Relaxed crystal structures

K3NiO2(O2) (P-1), relaxed in r2SCAN+U:
{"group": "P-1", "cell": {"a": 7.732, "b": 7.901, "c": 4.703, "alpha": 92.02, "beta": 92.87, "gamma": 110.48}, "sites": [["Ni", "1a", 0, 0, 0], ["Ni", "1b", 0, 0, 0.5], ["K", "2i", 0.3561, 0.3487, 0.2777], ["K", "2i", 0.6414, 0.072, 0.2481], ["K", "2i", 1.0565, 0.6453, 0.2453], ["O", "2i", -0.0109, 0.1782, 0.2582], ["O", "2i", 0.1817, 0.9873, 0.2624], ["O", "2i", 0.3012, 0.5823, -0.0922], ["O", "2i", 0.422, 0.6964, 0.1285]]}

Cs3NiO2(O2)2 (P-1), relaxed in r2SCAN+U:
{"group": "P-1", "cell": {"a": 9.754, "b": 10.303, "c": 5.089, "alpha": 79.14, "beta": 88.61, "gamma": 114.06}, "sites": [["Ni", "1a", 0, 0, 0], ["Ni", "1b", 0, 0, 0.5], ["Cs", "2i", 0.2105, 0.8073, 0.3285], ["Cs", "2i", 0.3987, 0.1815, 0.6293], ["Cs", "2i", 0.2165, 0.4103, 0.0076], ["O", "2i", 0.1399, 0.0928, 0.2191], ["O", "2i", 0.9176, 0.8615, 0.2954], ["O", "2i", 0.5368, 0.5045, 0.6085], ["O", "2i", 1.0026, 0.5045, 0.6286], ["O", "2i", 0.4139, 0.8824, 0.8059], ["O", "2i", 0.3667, 0.7384, 0.879]]}
